Relaxed structures from a DFT study of Mg on Si's site at the 90° Shockley partial in Si (Fd-3m)

They can include metastable forms and reference structures, such as a clean host or a free molecule. Learned potentials proposed many of the starting structures, and made any amorphous part.

The defect in the dipole's cell (MgSi575), relaxed in r2SCAN:
576
Lattice="18.8602 -18.9094 0.0129 21.0645 18.9094 -0.0214 0 0 15.3992" pbc="T T T"
Si 19.665 -16.154 0.015
Si 21.847 -15.348 0.019
Si 15.075 -12.979 0.027
Si 21.744 -12.991 0.014
Si 17.298 -12.196 0.019
Si 23.928 -12.162 0.013
Si 17.268 -9.83 0.016
Si 23.9 -9.821 0.009
Si 19.492 -9.05 0.011
Si 19.519 -6.69 0.012
Si 26.125 -6.703 0.001
Si 8.258 -5.881 0.011
Si 15.07 -5.893 0.006
Si 21.745 -5.904 0.008
Si 28.338 -5.938 0.022
Si 28.379 -3.594 0.032
Si 15.167 -3.528 0.004
Si 21.845 -3.546 0.007
Si 3.685 -2.762 0.02
Si 17.44 -2.756 0.005
Si 24.077 -2.759 -0.001
Si 17.735 -0.408 0.013
Si 1.096 0.392 0.028
Si 19.972 0.395 -0.005
Si 20.252 2.745 0.006
Si 7.345 2.789 0.001
Si 13.744 2.892 0.018
Si 22.5 3.539 0.006
Si 15.953 3.603 0.008
Si 29.368 5.817 0.036
Si 16.016 5.938 0.01
Si 22.615 5.897 0.004
Si 18.226 6.707 0.004
Si 24.86 6.673 0.008
Si 31.605 6.691 0.022
Si 24.893 9.04 0.004
Si 11.644 9.058 -0.009
Si 18.249 9.053 0.005
Si 13.85 9.82 0.026
Si 20.459 9.84 -0.002
Si 27.128 9.825 0.016
Si 20.427 12.193 -0.006
Si 27.104 12.201 0.002
Si 16.02 12.935 -0.01
Si 22.635 12.987 -0.005
Si 22.543 15.346 -0.008
Si 18.122 16.097 -0.011
Si 3.359 -0.403 0.081
Si 7.633 0.426 0.072
Si 29.259 3.41 0.062
Si 13.826 12.152 0.058
Si 30.593 -2.857 0.158
Si 13.348 0.611 0.264
Si 31.116 -0.609 0.675
Si 11.135 0.615 1.256
Si 33.341 -0.603 1.653
Si 11.719 -3.424 1.807
Si 10.58 2.865 1.76
Si 16.371 -16.162 1.938
Si 18.557 -15.346 1.944
Si 18.428 -12.989 1.94
Si 25.028 -12.96 1.923
Si 13.894 -12.201 1.941
Si 20.634 -12.2 1.938
Si 13.921 -9.828 1.933
Si 20.597 -9.845 1.934
Si 27.188 -9.821 1.908
Si 22.803 -9.051 1.935
Si 29.406 -9.099 1.927
Si 9.427 -9.031 1.946
Si 16.149 -9.034 1.941
Si 29.399 -6.78 1.933
Si 16.178 -6.667 1.943
Si 22.824 -6.704 1.933
Si 9.432 -6.631 1.932
Si 18.421 -5.896 1.939
Si 25.036 -5.93 1.926
Si 11.686 -5.822 1.871
Si 25.109 -3.586 1.927
Si 18.52 -3.537 1.941
Si 33.745 -2.895 1.927
Si 14.056 -2.702 1.909
Si 20.769 -2.75 1.931
Si 27.539 -0.493 1.884
Si 21.041 -0.4 1.914
Si 23.31 0.387 1.865
Si 37.734 0.387 1.912
Si 23.607 2.736 1.92
Si 4.089 2.759 1.934
Si 16.964 2.753 1.938
Mg 32.597 3.344 1.877
Si 19.188 3.543 1.934
Si 25.895 3.485 1.918
Si 6.237 3.608 1.905
Si 12.714 3.728 1.923
Si 19.296 5.898 1.93
Si 25.984 5.862 1.923
Si 32.734 5.914 1.935
Si 12.736 6.034 1.932
Si 14.951 6.735 1.936
Si 21.521 6.691 1.929
Si 8.345 6.766 1.863
Si 28.266 9.027 1.94
Si 14.955 9.062 1.946
Si 21.557 9.051 1.928
Si 17.154 9.842 1.93
Si 23.782 9.84 1.927
Si 17.119 12.184 1.927
Si 23.758 12.204 1.925
Si 19.317 12.968 1.923
Si 25.981 13.004 1.928
Si 19.227 15.313 1.916
Si 21.406 16.133 1.916
Si 21.101 18.493 1.926
Si 31.592 -6.015 2.02
Si 4.837 -3.539 1.95
Si 27.317 -2.831 1.956
Si 7.059 -2.707 1.958
Si 14.528 -0.374 2.01
Si 4.487 0.412 2.002
Si 16.745 0.399 1.962
Si 30.183 2.528 2.045
Si 28.245 6.627 1.962
Si 31.57 -3.69 2.091
Si 6.797 -0.341 2.108
Si 29.7 0.266 2.312
Si 11.234 -0.343 3.463
Si 34.31 0.295 3.677
Si 9.473 3.682 3.696
Si 26.09 -9.075 3.84
Si 12.774 -9.023 3.848
Si 12.793 -6.626 3.828
Si 10.659 -2.649 3.756
Si 24.277 -0.412 3.83
Si 36.601 -0.449 3.786
Si 1.116 0.4 3.849
Si 26.489 0.36 3.782
Si 13.686 2.78 3.828
Si 22.513 3.536 3.848
Si 36.289 3.548 3.849
Si 22.626 5.899 3.85
Si 9.452 6.006 3.765
Si 24.873 6.678 3.846
Si 31.599 6.693 3.843
Si 24.91 9.055 3.848
Si 27.147 12.249 3.849
Si 22.624 12.978 3.848
Si 22.526 15.334 3.843
Si 18.122 16.119 3.835
Si 19.672 -16.15 3.871
Si 21.852 -15.342 3.871
Si 15.069 -12.993 3.85
Si 21.74 -12.992 3.863
Si 17.295 -12.208 3.862
Si 23.931 -12.196 3.858
Si 23.891 -9.854 3.856
Si 10.531 -9.835 3.887
Si 17.268 -9.842 3.859
Si 19.491 -9.059 3.86
Si 19.521 -6.7 3.858
Si 26.089 -6.749 3.851
Si 28.304 -6.049 3.856
Si 15.055 -5.866 3.866
Si 21.743 -5.908 3.858
Si 8.321 -5.8 3.868
Si 28.319 -3.744 3.864
Si 21.841 -3.553 3.855
Si 34.821 -3.615 3.875
Si 15.127 -3.491 3.872
Si 8.31 -3.387 3.857
Si 3.66 -2.771 3.866
Si 24.065 -2.766 3.851
Si 17.42 -2.742 3.868
Si 3.345 -0.41 3.872
Si 17.72 -0.394 3.924
Si 13.43 0.424 3.902
Si 19.99 0.394 3.874
Si 34.168 2.622 3.925
Si 20.264 2.745 3.857
Si 26.928 2.699 3.905
Si 7.301 2.891 3.858
Si 15.901 3.551 3.858
Si 29.359 5.813 3.908
Si 15.993 5.903 3.86
Si 18.208 6.684 3.854
Si 11.645 6.771 3.853
Si 18.238 9.034 3.851
Si 11.639 9.09 3.859
Si 13.857 9.813 3.878
Si 20.448 9.829 3.854
Si 27.15 9.857 3.857
Si 13.841 12.135 3.909
Si 20.418 12.183 3.851
Si 16.02 12.951 3.86
Si 30.454 -2.883 4.027
Si 29.238 3.406 3.975
Si 7.707 0.601 4.124
Si 29.883 -0.64 4.527
Si 9.91 0.606 5.125
Si 27.677 -0.626 5.526
Si 10.45 2.85 5.628
Si 11.71 -3.433 5.742
Si 33.411 -0.437 5.711
Si 37.716 0.39 5.705
Si 32.84 3.52 5.73
Si 8.36 6.746 5.715
Si 21.117 18.503 5.745
Si 16.36 -16.158 5.804
Si 18.552 -15.35 5.801
Si 18.422 -12.993 5.791
Si 25.027 -12.945 5.797
Si 13.942 -12.205 5.78
Si 20.63 -12.205 5.79
Si 20.591 -9.851 5.788
Si 13.914 -9.828 5.769
Si 27.195 -9.831 5.761
Si 22.798 -9.062 5.781
Si 29.401 -9.069 5.795
Si 9.419 -9.021 5.804
Si 16.151 -9.048 5.782
Si 16.179 -6.681 5.779
Si 22.815 -6.716 5.783
Si 29.396 -6.748 5.803
Si 9.428 -6.629 5.798
Si 31.602 -6.01 5.844
Si 18.423 -5.907 5.783
Si 25.025 -5.949 5.777
Si 11.68 -5.828 5.767
Si 4.821 -3.555 5.783
Si 25.081 -3.616 5.78
Si 18.527 -3.549 5.782
Si 27.29 -2.907 5.77
Si 20.775 -2.755 5.782
Si 33.698 -2.801 5.777
Si 7.029 -2.709 5.774
Si 14.017 -2.695 5.82
Si 21.053 -0.406 5.795
Si 4.324 0.406 5.824
Si 16.586 0.406 5.847
Si 23.288 0.396 5.778
Si 16.951 2.747 5.786
Si 23.569 2.748 5.794
Si 4.09 2.771 5.785
Si 19.185 3.536 5.779
Si 25.83 3.524 5.8
Si 6.245 3.63 5.802
Si 12.661 3.583 5.755
Si 12.705 5.927 5.763
Si 19.294 5.894 5.779
Si 25.968 5.889 5.783
Si 32.781 5.896 5.75
Si 14.917 6.694 5.785
Si 21.523 6.682 5.776
Si 28.229 6.658 5.802
Si 14.937 9.033 5.8
Si 21.557 9.042 5.776
Si 28.257 9.048 5.79
Si 17.145 9.813 5.776
Si 23.782 9.828 5.775
Si 17.122 12.155 5.772
Si 23.753 12.193 5.771
Si 19.309 12.977 5.773
Si 25.974 12.99 5.773
Si 19.224 15.333 5.77
Si 21.41 16.14 5.768
Si 31.574 -3.689 5.896
Si 6.531 -0.375 5.885
Si 14.264 -0.335 5.948
Si 30.614 2.675 5.854
Si 31.22 0.369 6.152
Si 9.816 -0.374 7.31
Si 26.769 0.327 7.54
Si 10.408 -2.681 7.599
Si 24.446 -0.415 7.642
Si 34.521 0.37 7.593
Si 9.472 3.676 7.587
Si 9.445 5.998 7.642
Si 19.664 -16.152 7.729
Si 21.848 -15.345 7.724
Si 15.074 -12.991 7.712
Si 21.744 -12.989 7.715
Si 17.297 -12.201 7.717
Si 23.929 -12.161 7.713
Si 10.548 -9.865 7.716
Si 17.263 -9.836 7.713
Si 23.902 -9.82 7.709
Si 12.784 -9.054 7.698
Si 19.489 -9.053 7.712
Si 26.109 -9.04 7.686
Si 12.813 -6.668 7.677
Si 19.518 -6.693 7.713
Si 26.128 -6.701 7.701
Si 8.256 -5.875 7.719
Si 15.068 -5.898 7.707
Si 21.746 -5.904 7.709
Si 28.341 -5.935 7.723
Si 28.382 -3.59 7.73
Si 34.806 -3.635 7.68
Si 8.184 -3.505 7.704
Si 15.165 -3.532 7.706
Si 21.849 -3.545 7.71
Si 3.683 -2.761 7.722
Si 17.438 -2.759 7.707
Si 24.083 -2.757 7.702
Si 17.733 -0.41 7.715
Si 36.73 -0.414 7.659
Si 1.093 0.394 7.732
Si 19.969 0.394 7.698
Si 20.245 2.744 7.713
Si 27.018 2.689 7.664
Si 34.025 2.703 7.687
Si 7.349 2.79 7.7
Si 13.743 2.893 7.717
Si 29.334 3.429 7.736
Si 22.491 3.539 7.717
Si 15.95 3.604 7.707
Si 36.231 3.554 7.691
Si 29.361 5.826 7.718
Si 16.015 5.938 7.71
Si 22.616 5.897 7.707
Si 31.61 6.638 7.693
Si 11.649 6.738 7.683
Si 18.225 6.708 7.704
Si 24.861 6.675 7.71
Si 24.892 9.041 7.707
Si 11.645 9.06 7.691
Si 18.248 9.053 7.705
Si 13.851 9.822 7.726
Si 20.457 9.843 7.7
Si 27.128 9.824 7.717
Si 20.424 12.198 7.698
Si 27.104 12.201 7.704
Si 16.021 12.938 7.687
Si 22.633 12.99 7.697
Si 22.54 15.349 7.695
Si 18.104 16.13 7.685
Si 3.356 -0.402 7.783
Si 7.634 0.428 7.772
Si 13.827 12.155 7.758
Si 30.597 -2.856 7.855
Si 13.347 0.611 7.963
Si 31.135 -0.608 8.347
Si 11.135 0.616 8.955
Si 33.34 -0.603 9.357
Si 11.718 -3.426 9.507
Si 10.581 2.866 9.46
Si 16.325 -16.15 9.64
Si 18.529 -15.344 9.643
Si 18.426 -12.987 9.639
Si 25.03 -12.959 9.623
Si 13.899 -12.258 9.64
Si 20.634 -12.198 9.637
Si 13.892 -9.864 9.632
Si 20.599 -9.842 9.634
Si 27.19 -9.82 9.607
Si 16.133 -9.064 9.641
Si 29.408 -9.097 9.627
Si 9.433 -9.048 9.646
Si 22.807 -9.043 9.635
Si 29.402 -6.778 9.633
Si 16.165 -6.688 9.642
Si 22.834 -6.693 9.633
Si 9.435 -6.64 9.633
Si 18.412 -5.91 9.639
Si 25.05 -5.912 9.626
Si 11.686 -5.825 9.571
Si 25.138 -3.56 9.628
Si 4.836 -3.538 9.65
Si 18.515 -3.546 9.641
Si 33.746 -2.895 9.624
Si 20.766 -2.755 9.631
Si 14.054 -2.703 9.609
Si 21.041 -0.403 9.615
Si 27.608 -0.431 9.585
Si 23.313 0.385 9.565
Si 37.713 0.4 9.612
Si 23.617 2.734 9.62
Si 4.096 2.76 9.633
Si 16.957 2.753 9.638
Si 32.723 3.388 9.624
Si 19.179 3.545 9.635
Si 25.915 3.483 9.617
Si 6.244 3.61 9.604
Si 12.714 3.729 9.622
Si 32.72 5.802 9.624
Si 19.295 5.899 9.63
Si 25.99 5.861 9.623
Si 12.736 6.035 9.631
Si 14.951 6.736 9.635
Si 21.52 6.693 9.629
Si 8.347 6.767 9.563
Si 28.268 9.023 9.64
Si 14.955 9.063 9.646
Si 21.555 9.051 9.627
Si 17.154 9.844 9.629
Si 23.78 9.842 9.628
Si 17.118 12.186 9.625
Si 23.756 12.207 9.625
Si 19.31 12.984 9.622
Si 25.98 13.004 9.628
Si 19.211 15.335 9.613
Si 21.397 16.139 9.616
Si 21.085 18.498 9.625
Si 31.594 -6.011 9.72
Si 27.355 -2.789 9.657
Si 7.057 -2.701 9.658
Si 14.526 -0.376 9.71
Si 4.486 0.413 9.701
Si 16.741 0.399 9.662
Si 30.375 2.644 9.731
Si 28.253 6.623 9.662
Si 31.572 -3.685 9.791
Si 6.797 -0.337 9.808
Si 29.809 0.333 10.02
Si 11.234 -0.343 11.162
Si 34.257 0.331 11.382
Si 9.475 3.683 11.396
Si 26.092 -9.071 11.539
Si 12.791 -6.633 11.526
Si 24.073 -2.763 11.548
Si 10.658 -2.648 11.454
Si 24.291 -0.409 11.524
Si 36.571 -0.422 11.485
Si 1.112 0.402 11.543
Si 26.51 0.365 11.477
Si 33.993 2.694 11.535
Si 13.683 2.781 11.529
Si 22.507 3.536 11.538
Si 36.216 3.534 11.545
Si 22.628 5.899 11.547
Si 9.453 6.006 11.465
Si 24.876 6.678 11.545
Si 24.91 9.055 11.545
Si 20.416 12.186 11.545
Si 27.148 12.248 11.547
Si 22.622 12.98 11.546
Si 22.522 15.336 11.539
Si 18.108 16.139 11.539
Si 19.674 -16.149 11.555
Si 21.854 -15.34 11.563
Si 15.067 -13.009 11.563
Si 21.74 -12.99 11.562
Si 17.292 -12.214 11.563
Si 23.932 -12.194 11.557
Si 10.547 -9.873 11.57
Si 23.893 -9.851 11.555
Si 17.263 -9.849 11.561
Si 19.489 -9.062 11.559
Si 12.776 -9.034 11.55
Si 19.52 -6.702 11.557
Si 26.094 -6.744 11.55
Si 28.309 -6.043 11.554
Si 15.052 -5.872 11.565
Si 21.745 -5.907 11.556
Si 8.32 -5.797 11.56
Si 28.329 -3.735 11.564
Si 21.846 -3.552 11.552
Si 34.816 -3.618 11.573
Si 15.124 -3.495 11.57
Si 8.31 -3.385 11.552
Si 3.658 -2.771 11.564
Si 17.417 -2.745 11.566
Si 3.342 -0.41 11.57
Si 17.717 -0.396 11.621
Si 13.429 0.424 11.601
Si 19.986 0.393 11.571
Si 20.26 2.745 11.551
Si 26.981 2.694 11.582
Si 7.303 2.892 11.558
Si 15.898 3.552 11.559
Si 29.357 5.817 11.623
Si 15.992 5.903 11.56
Si 31.611 6.626 11.57
Si 18.207 6.686 11.553
Si 11.645 6.771 11.553
Si 18.237 9.036 11.55
Si 11.64 9.09 11.559
Si 13.857 9.813 11.578
Si 20.446 9.831 11.551
Si 27.15 9.854 11.557
Si 13.84 12.135 11.609
Si 16.02 12.95 11.559
Si 30.463 -2.872 11.728
Si 29.327 3.419 11.692
Si 7.708 0.602 11.824
Si 29.906 -0.62 12.235
Si 9.91 0.606 12.825
Si 27.687 -0.619 13.226
Si 10.449 2.849 13.329
Si 11.709 -3.433 13.439
Si 33.401 -0.459 13.408
Si 37.715 0.388 13.4
Si 8.359 6.745 13.414
Si 21.117 18.501 13.442
Si 16.365 -16.159 13.463
Si 18.557 -15.351 13.479
Si 18.422 -12.993 13.491
Si 25.026 -12.946 13.496
Si 13.944 -12.205 13.49
Si 20.629 -12.205 13.489
Si 20.592 -9.85 13.486
Si 13.914 -9.828 13.476
Si 27.194 -9.833 13.46
Si 22.799 -9.06 13.479
Si 29.399 -9.072 13.494
Si 9.421 -9.026 13.482
Si 16.151 -9.048 13.484
Si 29.394 -6.752 13.502
Si 16.179 -6.681 13.479
Si 22.817 -6.715 13.482
Si 9.428 -6.632 13.479
Si 31.598 -6.013 13.543
Si 18.423 -5.907 13.481
Si 25.027 -5.946 13.475
Si 11.68 -5.829 13.463
Si 4.821 -3.556 13.48
Si 25.086 -3.611 13.478
Si 18.527 -3.549 13.479
Si 27.296 -2.902 13.469
Si 20.775 -2.755 13.477
Si 33.694 -2.815 13.478
Si 7.029 -2.71 13.47
Si 14.016 -2.695 13.518
Si 21.054 -0.406 13.488
Si 4.324 0.406 13.521
Si 16.585 0.406 13.545
Si 23.289 0.397 13.468
Si 16.951 2.747 13.484
Si 23.573 2.747 13.471
Si 4.089 2.77 13.48
Si 19.185 3.536 13.476
Si 25.837 3.521 13.468
Si 32.852 3.512 13.53
Si 6.244 3.629 13.5
Si 12.66 3.582 13.456
Si 12.704 5.927 13.463
Si 19.294 5.895 13.476
Si 25.97 5.887 13.481
Si 32.786 5.889 13.509
Si 14.916 6.693 13.485
Si 21.523 6.682 13.473
Si 28.231 6.656 13.522
Si 14.937 9.032 13.499
Si 21.557 9.042 13.472
Si 28.258 9.045 13.489
Si 17.144 9.813 13.476
Si 23.782 9.828 13.472
Si 17.121 12.154 13.471
Si 23.753 12.193 13.467
Si 19.31 12.974 13.468
Si 25.974 12.989 13.47
Si 19.225 15.328 13.457
Si 21.41 16.139 13.466
Si 31.569 -3.694 13.601
Si 6.531 -0.375 13.583
Si 14.264 -0.335 13.647
Si 30.621 2.675 13.624
Si 31.225 0.367 13.888
Si 9.816 -0.375 15.009
Si 26.751 0.323 15.238
Si 10.409 -2.682 15.297
Si 24.435 -0.416 15.335
Si 34.576 0.303 15.268
Si 34.22 2.605 15.296
Si 26.974 2.691 15.347
Si 9.469 3.674 15.287
Si 9.444 5.996 15.341
Si 10.534 -9.835 15.402
Si 12.783 -9.046 15.402
Si 26.108 -9.042 15.385
Si 12.814 -6.663 15.375
Si 34.81 -3.639 15.381
Si 8.185 -3.509 15.398
Si 36.769 -0.46 15.361
Si 36.314 3.567 15.38
Si 11.648 6.737 15.383
